Relaxed structures from a DFT study of N2H4 adsorbed on bare CoSi2(111), ending in a Si-Co-Si trilayer

They can include metastable forms and reference structures, such as a clean host or a free molecule. Learned potentials proposed many of the starting structures, and made any amorphous part.

A slab (27 Co, 4 H, 2 N and 54 Si atoms), relaxed in r2SCAN+rVV10 with the first 27 atoms held:
87
Lattice="11.2586 0 0 -5.6293 9.7502 0 0 0 25" pbc="T T F"
Si 0 0 5
Si 3.753 0 5
Si 7.506 0 5
Si -1.876 3.25 5
Si 1.876 3.25 5
Si 5.629 3.25 5
Si -3.753 6.5 5
Si 0 6.5 5
Si 3.753 6.5 5
Co 0 2.167 5.766
Co 3.753 2.167 5.766
Co 7.506 2.167 5.766
Co -1.876 5.417 5.766
Co 1.876 5.417 5.766
Co 5.629 5.417 5.766
Co -3.753 8.667 5.766
Co 0 8.667 5.766
Co 3.753 8.667 5.766
Si 1.876 1.083 6.532
Si 5.629 1.083 6.532
Si 9.382 1.083 6.532
Si 0 4.333 6.532
Si 3.753 4.333 6.532
Si 7.506 4.333 6.532
Si -1.876 7.583 6.532
Si 1.876 7.583 6.532
Si 5.629 7.583 6.532
Si 0.013 2.172 8.041
Si 3.756 2.16 8.032
Si 7.502 2.171 8.041
Si -1.871 5.414 8.04
Si 1.878 5.403 8.042
Si 5.636 5.403 8.042
Si -3.737 8.668 8.042
Si -0.008 8.668 8.041
Si 3.757 8.668 8.048
Co 1.892 1.085 8.836
Co 5.623 1.085 8.835
Co 9.387 1.09 8.843
Co 3.758 4.314 8.834
Co 1.874 7.578 8.842
Co 5.641 7.579 8.844
Co 0.004 4.332 8.856
Co 7.513 4.333 8.855
Co -1.871 7.577 8.856
Si 0.009 0.001 9.584
Si 7.505 0.001 9.581
Si 1.88 3.245 9.64
Si 5.636 3.245 9.638
Si -1.871 3.257 9.648
Si -3.74 6.494 9.649
Si -0.002 6.494 9.649
Si 3.757 6.489 9.56
Si -1.872 9.746 9.643
Si 1.902 1.085 11.127
Si 5.622 1.085 11.125
Si 9.393 1.104 11.144
Si 0.011 4.329 11.15
Si 3.762 4.295 11.123
Si 7.516 4.329 11.15
Si 1.871 7.572 11.145
Si 5.655 7.572 11.147
Si -1.866 7.579 11.152
Co 3.761 6.473 11.824
Co 0.013 0.003 11.859
Co 7.509 0.003 11.855
Co 1.888 3.239 11.94
Co 5.634 3.239 11.938
Co -1.868 9.749 11.943
Co -1.868 3.253 11.955
Co -3.745 6.498 11.957
Co 0.01 6.498 11.958
Si 3.759 8.653 12.48
Si 0.012 2.154 12.569
Si 3.759 2.161 12.609
Si 7.505 2.153 12.567
Si -1.87 5.417 12.606
Si 1.897 5.407 12.557
Si 5.621 5.408 12.555
Si -3.755 8.679 12.573
Si 0.014 8.68 12.572
N 3.754 8.494 14.408
H 2.937 7.948 14.688
H 4.568 7.948 14.695
H 8.574 0.491 14.848
H 10.187 0.493 14.852
N 3.751 9.718 15.199

A slab (27 Co, 4 H, 2 N and 54 Si atoms), relaxed in r2SCAN+rVV10 with the first 27 atoms held:
87
Lattice="11.2586 0 0 -5.6293 9.7502 0 0 0 25" pbc="T T F"
Si 0 0 5
Si 3.753 0 5
Si 7.506 0 5
Si -1.876 3.25 5
Si 1.876 3.25 5
Si 5.629 3.25 5
Si -3.753 6.5 5
Si 0 6.5 5
Si 3.753 6.5 5
Co 0 2.167 5.766
Co 3.753 2.167 5.766
Co 7.506 2.167 5.766
Co -1.876 5.417 5.766
Co 1.876 5.417 5.766
Co 5.629 5.417 5.766
Co -3.753 8.667 5.766
Co 0 8.667 5.766
Co 3.753 8.667 5.766
Si 1.876 1.083 6.532
Si 5.629 1.083 6.532
Si 9.382 1.083 6.532
Si 0 4.333 6.532
Si 3.753 4.333 6.532
Si 7.506 4.333 6.532
Si -1.876 7.583 6.532
Si 1.876 7.583 6.532
Si 5.629 7.583 6.532
Si -0.015 2.194 8.041
Si 3.745 2.175 8.035
Si 7.519 2.18 8.034
Si -1.875 5.407 8.03
Si 1.877 5.41 8.032
Si 5.635 5.412 8.032
Si -3.743 8.636 8.046
Si 3.747 8.649 8.046
Si 0.012 8.654 8.046
Co 1.857 1.078 8.814
Co 5.639 1.088 8.822
Co 9.383 1.083 8.83
Co 3.757 4.335 8.837
Co 7.513 4.34 8.847
Co -0.003 4.359 8.869
Co -1.845 7.553 8.886
Co 1.865 7.558 8.879
Co 5.635 7.568 8.854
Si 3.752 0.003 9.519
Si 1.875 3.248 9.612
Si 9.382 3.248 9.642
Si 5.638 3.264 9.619
Si 1.878 9.747 9.604
Si 5.617 9.739 9.625
Si 0.012 6.487 9.738
Si 3.763 6.491 9.655
Si 7.507 6.492 9.661
Si 1.828 1.078 11.097
Si 5.637 1.145 11.1
Si 9.374 1.077 11.119
Si 3.779 4.315 11.113
Si 7.507 4.33 11.136
Si 5.632 7.564 11.147
Si 0 4.342 11.166
Si -1.849 7.549 11.182
Si 1.892 7.56 11.165
Co 3.722 0.027 11.775
Co 1.866 3.211 11.901
Co 9.39 3.233 11.939
Co 5.639 3.261 11.935
Co 1.861 9.742 11.899
Co 5.605 9.741 11.925
Co -3.733 6.508 11.978
Co 3.758 6.495 11.973
Co 0.047 6.485 12.181
Si -0.049 8.81 12.43
Si 3.754 2.165 12.534
Si 1.993 5.295 12.539
Si -3.771 8.7 12.535
Si -0.003 2.135 12.585
Si 7.503 2.159 12.589
Si -1.937 5.347 12.595
Si 5.639 5.412 12.62
Si 3.742 8.68 12.583
N 0.309 6.962 14.186
H 1.302 7.171 14.332
H -1.417 8.008 14.317
N -0.412 8.217 14.302
H 0 6.29 14.888
H -0.153 8.775 15.118

The free adsorbate (4 H and 2 N atoms), relaxed in r2SCAN+rVV10:
6
pbc="F F F"
N -0.001 0.647 0.36
N 0.002 -0.647 -0.36
H 0.793 1.145 -0.034
H -0.794 1.144 -0.039
H -0.793 -1.145 0.034
H 0.794 -1.144 0.039

A slab (27 Co, 4 H, 2 N and 54 Si atoms), relaxed in rev-vdW-DF2 with the first 27 atoms held:
87
Lattice="11.3464 0 0 -5.6732 9.8263 0 0 0 25.195" pbc="T T F"
Si 0 0 5.039
Si 3.782 0 5.039
Si 7.564 0 5.039
Si -1.891 3.275 5.039
Si 1.891 3.275 5.039
Si 5.673 3.275 5.039
Si -3.782 6.551 5.039
Si 0 6.551 5.039
Si 3.782 6.551 5.039
Co 0 2.184 5.811
Co 3.782 2.184 5.811
Co 7.565 2.184 5.811
Co -1.891 5.459 5.811
Co 1.891 5.459 5.811
Co 5.673 5.459 5.811
Co -3.782 8.735 5.811
Co 0 8.735 5.811
Co 3.782 8.735 5.811
Si 1.891 1.091 6.583
Si 5.673 1.091 6.583
Si 9.455 1.091 6.583
Si 0 4.367 6.583
Si 3.782 4.367 6.583
Si 7.564 4.367 6.583
Si -1.891 7.642 6.583
Si 1.891 7.642 6.583
Si 5.673 7.642 6.583
Si 0.014 2.189 8.103
Si 3.785 2.176 8.091
Si 7.558 2.189 8.103
Si 1.892 5.444 8.104
Si 5.679 5.444 8.104
Si -1.886 5.456 8.103
Si -3.766 8.736 8.104
Si -0.01 8.736 8.103
Si 3.786 8.736 8.113
Co 1.908 1.094 8.908
Co 5.664 1.095 8.907
Co 9.46 1.101 8.914
Co 3.786 4.344 8.905
Co 0.004 4.366 8.929
Co 7.57 4.366 8.928
Co -1.887 7.637 8.929
Co 1.886 7.636 8.912
Co 5.686 7.637 8.914
Si 3.786 6.538 9.64
Si 0.01 0.001 9.665
Si 7.563 0.001 9.662
Si -1.887 3.284 9.735
Si 1.894 3.269 9.729
Si 5.68 3.27 9.728
Si -3.769 6.544 9.736
Si -0.004 6.543 9.736
Si -1.887 9.822 9.732
Si 1.916 1.094 11.219
Si 5.665 1.093 11.218
Si 9.465 1.118 11.234
Si 3.79 4.326 11.215
Si 0.01 4.363 11.244
Si 7.573 4.363 11.244
Si -1.882 7.637 11.245
Si 1.881 7.628 11.235
Si 5.701 7.628 11.236
Co 3.789 6.522 11.921
Co 0.01 0.002 11.956
Co 7.569 0.002 11.953
Co 1.901 3.264 12.047
Co 5.678 3.264 12.045
Co -1.884 9.824 12.049
Co -1.883 3.281 12.059
Co -3.775 6.549 12.062
Co 0.008 6.548 12.063
Si 3.788 8.717 12.583
Si 0.009 2.169 12.705
Si 3.787 2.178 12.744
Si 7.564 2.169 12.703
Si -1.886 5.46 12.746
Si 1.91 5.451 12.693
Si 5.664 5.451 12.691
Si -3.787 8.746 12.707
Si 0.014 8.747 12.707
N 3.783 8.57 14.538
H 2.959 8.022 14.827
H 4.606 8.021 14.831
H 8.642 0.507 14.962
H 10.27 0.507 14.963
N 3.782 9.806 15.319

A slab (27 Co, 4 H, 2 N and 54 Si atoms), relaxed in vdW-DF2 with the first 27 atoms held:
87
Lattice="11.6053 0 0 -5.8027 10.0505 0 0 0 25.77" pbc="T T F"
Si 0 0 5.154
Si 3.869 0 5.154
Si 7.737 0 5.154
Si -1.934 3.35 5.154
Si 1.934 3.35 5.154
Si 5.802 3.35 5.154
Si -3.869 6.7 5.154
Si 0 6.7 5.154
Si 3.869 6.7 5.154
Co 0 2.234 5.944
Co 3.869 2.234 5.944
Co 7.737 2.234 5.944
Co -1.934 5.584 5.944
Co 1.934 5.584 5.944
Co 5.802 5.584 5.944
Co -3.869 8.934 5.944
Co 0 8.934 5.944
Co 3.869 8.934 5.944
Si 1.934 1.116 6.733
Si 5.802 1.116 6.733
Si 9.671 1.116 6.733
Si 0 4.466 6.733
Si 3.869 4.466 6.733
Si 7.737 4.466 6.733
Si -1.934 7.817 6.733
Si 1.934 7.817 6.733
Si 5.802 7.817 6.733
Si 0.021 2.238 8.284
Si 3.874 2.225 8.266
Si 7.728 2.238 8.284
Si -1.927 5.58 8.284
Si 1.942 5.565 8.285
Si 5.807 5.565 8.285
Si -3.848 8.94 8.284
Si -0.009 8.94 8.284
Si 3.874 8.935 8.3
Co 1.957 1.121 9.115
Co 5.792 1.122 9.114
Co 9.677 1.13 9.119
Co 3.874 4.438 9.113
Co 0.008 4.465 9.138
Co 7.742 4.465 9.137
Co -1.928 7.813 9.138
Co 1.929 7.81 9.118
Co 5.82 7.81 9.12
Si 0.012 0.002 9.883
Si 7.736 0.001 9.88
Si 3.874 6.687 9.858
Si 1.941 3.343 9.97
Si 5.81 3.344 9.969
Si -1.928 3.363 9.969
Si -3.851 6.692 9.97
Si -0.004 6.692 9.97
Si -1.927 10.047 9.973
Si 1.965 1.118 11.487
Si 5.8 1.117 11.486
Si 9.686 1.157 11.5
Si 3.882 4.423 11.484
Si 0.017 4.462 11.512
Si 7.748 4.462 11.512
Si -1.92 7.811 11.513
Si 1.921 7.795 11.504
Si 5.843 7.797 11.505
Co 0.011 0.001 12.219
Co 7.752 -0.001 12.217
Co 3.88 6.673 12.186
Co 1.948 3.337 12.333
Co 5.813 3.337 12.331
Co -1.922 3.362 12.339
Co -3.854 6.697 12.341
Co 0.01 6.696 12.342
Co -1.922 10.048 12.335
Si 3.879 8.915 12.867
Si 0.008 2.218 13.022
Si 7.744 2.217 13.02
Si 1.955 5.578 13.011
Si 5.797 5.578 13.009
Si -3.874 8.946 13.024
Si 0.02 8.945 13.023
Si 3.876 2.229 13.064
Si -1.927 5.587 13.07
N 3.884 8.763 14.896
H 3.073 8.211 15.193
H 4.709 8.23 15.191
H 8.859 0.479 15.382
H 10.481 0.492 15.391
N 3.87 10.007 15.725

A slab (27 Co, 4 H, 2 N and 54 Si atoms), relaxed in RPBE with the first 27 atoms held:
87
Lattice="11.4353 0 0 -5.7177 9.9033 0 0 0 25.3925" pbc="T T F"
Si 0 0 5.079
Si 3.812 0 5.079
Si 7.624 0 5.079
Si -1.905 3.301 5.079
Si 1.905 3.301 5.079
Si 5.717 3.301 5.079
Si -3.812 6.602 5.079
Si 0 6.602 5.079
Si 3.812 6.602 5.079
Co 0 2.201 5.856
Co 3.812 2.201 5.856
Co 7.624 2.201 5.856
Co -1.906 5.502 5.856
Co 1.905 5.502 5.856
Co 5.717 5.502 5.856
Co -3.812 8.803 5.856
Co 0 8.803 5.856
Co 3.812 8.803 5.856
Si 1.905 1.1 6.635
Si 5.717 1.1 6.635
Si 9.529 1.1 6.635
Si 0 4.401 6.635
Si 3.812 4.401 6.635
Si 7.624 4.401 6.635
Si -1.906 7.702 6.635
Si 1.905 7.702 6.635
Si 5.717 7.702 6.635
Si 0.013 2.206 8.166
Si 3.815 2.194 8.155
Si 7.617 2.206 8.166
Si -1.901 5.499 8.166
Si 1.908 5.488 8.167
Si 5.723 5.488 8.168
Si -3.796 8.806 8.167
Si -0.009 8.806 8.166
Si 3.816 8.805 8.176
Co 1.922 1.103 8.977
Co 5.71 1.103 8.976
Co 9.534 1.109 8.982
Co 0.004 4.401 8.996
Co 3.816 4.38 8.975
Co 7.629 4.401 8.996
Co -1.901 7.697 8.996
Co 1.902 7.698 8.981
Co 5.73 7.698 8.983
Si 0.009 0.002 9.74
Si 7.623 0.002 9.737
Si 3.816 6.591 9.714
Si -1.901 3.309 9.803
Si 1.909 3.296 9.799
Si 5.724 3.296 9.798
Si -3.799 6.596 9.804
Si -0.004 6.596 9.804
Si -1.902 9.9 9.802
Si 1.927 1.102 11.306
Si 5.712 1.102 11.305
Si 9.538 1.125 11.318
Si 0.009 4.398 11.328
Si 3.82 4.366 11.303
Si 7.632 4.398 11.328
Si -1.897 7.698 11.328
Si 1.898 7.691 11.322
Si 5.744 7.691 11.323
Co 7.632 0.001 12.049
Co 3.819 6.582 12.016
Co 0.005 0.001 12.053
Co 3.818 0 12.137
Co -1.898 3.307 12.146
Co 1.915 3.291 12.135
Co 5.722 3.291 12.134
Co -3.805 6.601 12.148
Co 0.008 6.601 12.148
Si 3.817 8.79 12.698
Si 0.009 2.188 12.773
Si 3.816 2.196 12.811
Si 7.624 2.188 12.771
Si -1.901 5.504 12.81
Si 1.924 5.495 12.758
Si 5.709 5.496 12.757
Si -3.815 8.815 12.774
Si 0.012 8.816 12.772
N 3.807 8.62 14.696
H 2.981 8.073 14.97
H 4.62 8.057 14.977
H 8.728 0.474 15.186
H 10.347 0.462 15.189
N 3.815 9.834 15.53

The free adsorbate (4 H and 2 N atoms), relaxed in rev-vdW-DF2:
6
pbc="F F F"
N -0.672 -0.194 -0.281
N 0.712 0.179 -0.172
H -1.066 -0.485 0.619
H -1.188 0.629 -0.593
H 1.269 -0.66 -0.335
H 0.946 0.531 0.761

The free adsorbate (4 H and 2 N atoms), relaxed in vdW-DF2:
6
pbc="F F F"
N -0.685 -0.204 -0.287
N 0.726 0.188 -0.176
H -1.065 -0.472 0.621
H -1.191 0.623 -0.591
H 1.271 -0.654 -0.333
H 0.944 0.518 0.764

The free adsorbate (4 H and 2 N atoms), relaxed in RPBE:
6
pbc="F F F"
N -0.676 -0.202 -0.288
N 0.717 0.187 -0.179
H -1.063 -0.479 0.62
H -1.189 0.629 -0.586
H 1.269 -0.66 -0.328
H 0.942 0.524 0.762
